Relaxed structures from a DFT study of a free-standing 0.66 nm thick (111) film of Rh (Fm-3m); 3 atomic layers, with 8 Cl atoms/nm² adsorbed in an ordered layer on the top face

They can include metastable forms, forms that only their symmetry keeps from distorting, and reference structures, such as a clean host or a free molecule. Many lattices were held, and may come from another functional.

A film (1 Cl and 6 Rh atoms), relaxed in PBEsol:
7
Lattice="4.0353 2.3298 0 -1.3451 2.3298 0 0 0 19.4" pbc="T T F"
Rh -0.149 1.471 7.599
Rh 2.544 1.473 7.592
Rh 1.22 0.708 9.702
Rh 2.553 3.031 9.741
Rh 3.909 2.261 11.842
Rh 1.227 2.266 11.852
Cl 0.836 0.487 13.855

A film (1 Cl and 6 Rh atoms), relaxed in PBEsol:
7
Lattice="4.0353 2.3298 0 -1.3451 2.3298 0 0 0 19.4" pbc="T T F"
Rh -0.037 1.499 7.577
Rh 1.302 3.826 7.552
Rh -0.046 3.047 9.744
Rh 2.643 3.046 9.651
Rh 1.264 2.25 11.833
Rh 2.646 4.601 11.805
Cl 1.452 3.912 13.713

A film (1 Cl and 6 Rh atoms), relaxed in r2SCAN:
7
Lattice="4.0353 2.3298 0 -1.3451 2.3298 0 0 0 19.4" pbc="T T F"
Rh 1.305 3.827 7.517
Rh -0.036 1.5 7.551
Rh 2.638 3.044 9.633
Rh -0.049 3.045 9.745
Rh 1.26 2.248 11.843
Rh 2.641 4.598 11.815
Cl 1.466 3.92 13.77

A film (1 Cl and 6 Rh atoms), relaxed in PBEsol:
7
Lattice="4.0353 2.3298 0 -1.3451 2.3298 0 0 0 19.4" pbc="T T F"
Rh 0.015 1.571 7.532
Rh 2.711 1.572 7.535
Rh 1.381 0.803 9.637
Rh 2.711 3.138 9.684
Rh 0.025 0.045 11.784
Rh 1.408 2.331 11.789
Cl 0.861 0.88 13.78

A film (1 Cl and 6 Rh atoms), relaxed in r2SCAN:
7
Lattice="4.0353 2.3298 0 -1.3451 2.3298 0 0 0 19.4" pbc="T T F"
Rh 0.017 1.618 7.498
Rh 2.707 1.619 7.492
Rh 1.379 0.854 9.617
Rh 2.719 3.181 9.669
Rh 0.046 0.087 11.79
Rh 1.396 2.418 11.778
Cl 0.847 0.561 13.895
